Relaxed crystal structures

Al2GeS (I-42d), relaxed in HSE06:
{"group": "I-42d", "cell": {"a": 5.57, "c": 11.321}, "sites": [["Al", "8d", 0.25, 0.25, 0.125], ["Ge", "4a", 0, 0, 0], ["S", "4b", 0, 0, 0.5]]}

GaAl3As4 (P-43m), relaxed in HSE06:
{"group": "P-43m", "cell": {"a": 5.68}, "sites": [["Ga", "1a", 0, 0, 0], ["Al", "3c", 0, 0.5, 0.5], ["As", "4e", 0.2506, 0.2506, 0.2506]]}

GaAl4As5 (I-4), relaxed in HSE06:
{"group": "I-4", "cell": {"a": 8.981, "c": 5.681}, "sites": [["Ga", "2a", 0, 0, 0], ["Al", "8g", 0.1999, 0.4001, -0.0001], ["As", "2c", 0, 0.5, 0.25], ["As", "8g", 0.2003, 0.8996, 0.2505]]}

GaAl3As4 (Pmn21), relaxed in HSE06:
{"group": "Pmn2_1", "cell": {"a": 8.022, "b": 6.94, "c": 6.595}, "sites": [["Ga", "2a", 0, 0.8335, 0], ["Al", "2a", 0, 0.1663, 0.4991], ["Al", "4b", 0.2498, 0.3334, -0.0009], ["As", "2a", 0, 0.8328, 0.3746], ["As", "2a", 0, 0.1671, 0.8733], ["As", "4b", 0.2498, 0.3333, 0.3733]]}

GaAl4As5 (Cmc21), relaxed in HSE06:
{"group": "Cmc2_1", "cell": {"a": 20.066, "b": 6.95, "c": 6.586}, "sites": [["Ga", "4a", 0, 0.3334, 0], ["Al", "8b", 0.2, 0.3335, -0.0012], ["Al", "8b", 0.3999, 0.3333, -0.0011], ["As", "4a", 0, 0.3331, 0.3748], ["As", "8b", 0.2001, 0.3332, 0.3735], ["As", "8b", 0.4, 0.3334, 0.3735]]}

GaAl4As5 (R3m), relaxed in HSE06:
{"group": "R3m", "cell": {"a": 4.018, "c": 49.228}, "sites": [["Al", "3a", 0, 0, 0], ["Al", "3a", 0, 0, 0.7333], ["Ga", "3a", 0, 0, 0.4667], ["Al", "3a", 0, 0, 0.1999], ["Al", "3a", 0, 0, 0.6], ["As", "3a", 0, 0, 0.0501], ["As", "3a", 0, 0, 0.7832], ["As", "3a", 0, 0, 0.5167], ["As", "3a", 0, 0, 0.2501], ["As", "3a", 0, 0, 0.65]]}

GaAl4As5 (P3m1), relaxed in HSE06:
{"group": "P3m1", "cell": {"a": 4.016, "c": 16.42}, "sites": [["Al", "1a", 0, 0, 0], ["Al", "1b", "1/3", "2/3", 0.1999], ["Ga", "1c", "2/3", "1/3", 0.4], ["Al", "1a", 0, 0, 0.5994], ["Al", "1b", "1/3", "2/3", 0.7996], ["As", "1a", 0, 0, 0.1503], ["As", "1b", "1/3", "2/3", 0.3497], ["As", "1c", "2/3", "1/3", 0.55], ["As", "1a", 0, 0, 0.7493], ["As", "1b", "1/3", "2/3", 0.9499]]}

Al2SiS (I-42d), relaxed in HSE06:
{"group": "I-42d", "cell": {"a": 5.546, "c": 11.257}, "sites": [["Al", "8d", 0.2473, 0.25, 0.125], ["Si", "4a", 0, 0, 0], ["S", "4b", 0, 0, 0.5]]}

MgAl2SiAs4 (I-4), relaxed in HSE06:
{"group": "I-4", "cell": {"a": 5.687, "c": 11.455}, "sites": [["Al", "2a", 0, 0, 0], ["Si", "2b", 0, 0, 0.5], ["Al", "2c", 0, 0.5, 0.25], ["Mg", "2d", 0, 0.5, 0.75], ["As", "8g", 0.2505, 0.2677, 0.1195]]}

GaAl3As4 (I-42m), relaxed in HSE06:
{"group": "I-42m", "cell": {"a": 5.682, "c": 11.365}, "sites": [["Ga", "2a", 0, 0, 0], ["Al", "2b", 0, 0, 0.5], ["Al", "4d", 0, 0.5, 0.25], ["As", "8i", 0.2503, 0.2503, 0.1253]]}
